Relaxed structures: Pnma LaLuO3(001) on Pmc21 ScAlN2(010) [wurtzite (10-10)]

1 cell of LaLuO3(001) on 3 of ScAlN2(010), with [100] along [10-1]; the film is strained by +2.1% and −2.5% in the plane and +0.2% along its normal. The learned potential PET-MAD placed the film on the substrate, for up to three pairs of terminations. DFT then relaxed up to 6 Å on each side of the interface, with the rest of the substrate held and the rest of the film rigid, and the same atoms of each slab alone.

The interface (24 Al, 14 La, 14 Lu, 48 N, 42 O and 24 Sc atoms), relaxed in r2SCAN+rVV10:
166
Lattice="3.3217 4.9339 0 -6.6435 4.9339 0 0 0 56" pbc="T T F"
N -3.328 2.862 6.921
N -0.006 2.862 6.921
Sc -3.328 4.903 6.896
Sc -0.006 4.903 6.896
N -3.328 7.796 6.921
Sc -3.328 9.837 6.896
Al -1.668 2.433 7.758
Al -4.989 7.366 7.758
Al -1.668 7.366 7.758
N -4.989 5.445 7.902
N -1.667 5.445 7.902
N 1.654 5.445 7.902
N -1.666 2.97 9.572
N 1.655 2.97 9.572
N -1.666 7.904 9.572
Al -4.988 4.844 9.692
Al -1.666 4.844 9.692
Al 1.656 4.844 9.692
N -0.005 0.309 10.597
Sc -3.325 2.473 10.644
Sc -0.004 2.473 10.644
N -3.326 5.243 10.597
N -0.005 5.243 10.597
Sc -3.325 7.407 10.644
Sc 0 0.003 12.713
Sc -3.322 4.937 12.713
Sc 0 4.937 12.713
N -3.322 2.775 12.761
N 0 2.775 12.761
N -3.322 7.709 12.761
Al -1.661 2.375 13.688
Al -4.983 7.309 13.688
Al -1.661 7.309 13.688
N -4.983 5.431 13.807
N -1.661 5.431 13.807
N 1.661 5.431 13.807
N -1.661 2.964 15.46
N 1.661 2.964 15.46
N -1.661 7.897 15.46
Al -4.983 4.842 15.578
Al -1.661 4.842 15.578
Al 1.661 4.842 15.578
N 0 0.308 16.506
N -3.322 5.242 16.506
N 0 5.242 16.506
Sc -3.322 2.47 16.553
Sc 0 2.47 16.553
Sc -3.322 7.404 16.553
Sc 0 0.003 18.629
Sc -3.322 4.937 18.629
Sc 0 4.937 18.629
N -3.322 2.775 18.677
N 0 2.775 18.677
N -3.322 7.709 18.677
Al -1.661 2.375 19.604
Al -4.983 7.309 19.604
Al -1.661 7.309 19.604
N -4.983 5.431 19.723
N -1.661 5.431 19.723
N 1.661 5.431 19.723
N -1.661 2.964 21.375
N 1.661 2.964 21.375
N -1.661 7.897 21.375
Al -4.983 4.842 21.494
Al -1.661 4.842 21.494
Al 1.661 4.842 21.494
N 0 0.308 22.421
N -3.322 5.242 22.421
N 0 5.242 22.421
Sc -3.322 2.47 22.469
Sc 0 2.47 22.469
Sc -3.322 7.404 22.469
Sc -6.589 4.935 24.535
N -3.308 2.768 24.593
N 0.043 2.796 24.576
Sc -3.308 4.93 24.552
Sc 0.043 4.95 24.554
N -3.296 7.705 24.551
Al -1.616 2.376 25.488
Al -4.94 7.319 25.503
Al -1.672 7.305 25.479
N -1.65 5.426 25.644
N 1.736 5.441 25.604
N -4.946 5.428 25.689
N 1.792 3.027 27.222
N -1.65 2.936 27.259
N -1.78 7.871 27.252
Al -1.631 4.793 27.402
Al 1.844 4.923 27.422
Al -5.047 4.823 27.485
Sc -0.135 7.379 28.242
Sc 0.06 2.74 28.322
N 0.138 5.232 28.252
Sc -3.384 7.138 28.373
N 0.11 0.58 28.485
N -3.317 4.956 28.48
O -1.453 6.72 29.942
O -4.335 8.037 29.985
O -0.621 3.316 30.32
Lu -2.342 4.729 30.722
La 0.819 5.413 30.696
La -2.255 8.556 31.024
Lu 0.931 1.979 31.081
O -4.153 5.515 31.6
O -0.49 0.627 31.965
O -2.956 2.871 31.98
O -1.241 5.243 32.509
O 1.166 3.133 32.783
O -2.546 7.978 33.215
La -1.008 3.143 33.653
Lu -0.69 6.968 33.711
Lu 2.54 4.499 33.824
La -3.877 5.981 33.936
O 1.09 5.973 34.45
O -3.397 3.81 34.887
O -5.957 5.588 34.997
O -1.793 6.284 35.548
O -4.277 8.08 35.484
O -0.56 3.49 35.985
La -2.216 8.416 36.585
Lu 0.936 2.02 36.673
Lu -2.385 4.486 36.674
La 0.771 5.487 36.759
O -4.205 5.488 37.359
O -2.977 2.685 37.797
O -0.489 0.883 37.859
O 1.17 3.354 38.381
O -1.316 5.152 38.445
O -2.546 7.955 38.88
La -0.893 3.023 39.483
Lu 2.599 4.485 39.57
Lu -0.725 6.952 39.569
La -3.877 5.949 39.657
O 1.101 5.956 40.256
O -3.455 3.817 40.694
O -5.94 5.617 40.758
O -1.793 6.284 41.341
O -4.277 8.08 41.276
O -0.56 3.49 41.778
La -2.216 8.416 42.377
Lu 0.936 2.02 42.465
Lu -2.385 4.486 42.467
La 0.771 5.487 42.551
O -4.205 5.488 43.152
O -2.977 2.685 43.59
O -0.489 0.883 43.651
O 1.17 3.375 44.166
O -1.27 5.157 44.214
O -2.546 7.967 44.668
La -0.889 2.992 45.261
Lu 2.602 4.467 45.395
Lu -0.75 6.949 45.378
La -3.848 5.983 45.477
O 1.09 5.953 46.059
O 0.609 0.989 46.322
O -3.235 3.801 46.33
O -1.828 6.245 47.149
O -4.27 8.042 47.098
O -0.516 3.544 47.981
Lu 0.844 1.847 48.198
Lu -2.516 4.353 48.196
La 0.745 5.621 48.314
La -2.336 8.335 48.493
O -4.258 5.432 48.705
O -0.458 0.344 49.048
O -3.479 2.649 49.098

The strained slab of Pnma LaLuO3(001) alone (14 La, 14 Lu and 42 O atoms), relaxed in r2SCAN+rVV10:
70
Lattice="3.3217 4.9339 0 -6.6435 4.9339 0 0 0 33.6" pbc="T T F"
O 2.371 3.692 7.339
O -1.241 6.317 7.3
O -0.501 3.487 7.662
La 0.929 5.569 7.978
La -2.149 8.289 8.069
Lu 1.072 2.204 8.179
Lu -2.195 4.612 8.184
O -4.18 5.458 8.411
O -2.906 2.763 9.25
O -0.395 0.925 9.298
O 1.31 3.122 10.009
O -1.435 5.185 10.012
O -2.484 7.952 10.329
La -0.86 3.004 10.902
Lu 2.656 4.501 10.993
Lu -0.652 6.96 11.009
La -3.835 5.964 11.097
O 1.145 5.931 11.675
O -3.429 3.817 12.153
O -5.89 5.616 12.202
O -4.224 8.084 12.715
O -1.74 6.287 12.78
O -0.507 3.494 13.217
La -2.163 8.42 13.816
Lu 0.989 2.023 13.904
Lu -2.332 4.489 13.906
La 0.824 5.491 13.99
O -4.152 5.491 14.591
O -2.924 2.688 15.029
O -0.436 0.886 15.09
O 1.222 3.358 15.612
O -1.263 5.155 15.676
O -2.493 7.958 16.111
La -0.84 3.026 16.714
Lu 2.652 4.489 16.801
Lu -0.672 6.956 16.8
La -3.825 5.952 16.888
O 1.154 5.959 17.487
O -3.402 3.82 17.925
O -5.887 5.62 17.989
O -4.224 8.084 18.508
O -1.74 6.287 18.572
O -0.507 3.494 19.009
La -2.163 8.42 19.609
Lu 0.989 2.023 19.696
Lu -2.332 4.489 19.698
La 0.824 5.491 19.783
O -4.152 5.491 20.383
O -2.924 2.688 20.821
O -0.436 0.886 20.882
O 1.222 3.378 21.397
O -1.217 5.16 21.445
O -2.493 7.97 21.899
La -0.836 2.995 22.492
Lu 2.655 4.47 22.626
Lu -0.697 6.953 22.609
La -3.796 5.986 22.709
O 1.143 5.957 23.29
O 0.662 0.993 23.553
O -3.182 3.805 23.561
O -4.218 8.046 24.329
O -1.776 6.248 24.38
O -0.463 3.548 25.212
Lu 0.896 1.851 25.43
Lu -2.463 4.356 25.427
La 0.798 5.625 25.546
La -2.283 8.338 25.724
O -4.205 5.435 25.936
O -0.405 0.347 26.279
O -3.426 2.653 26.329
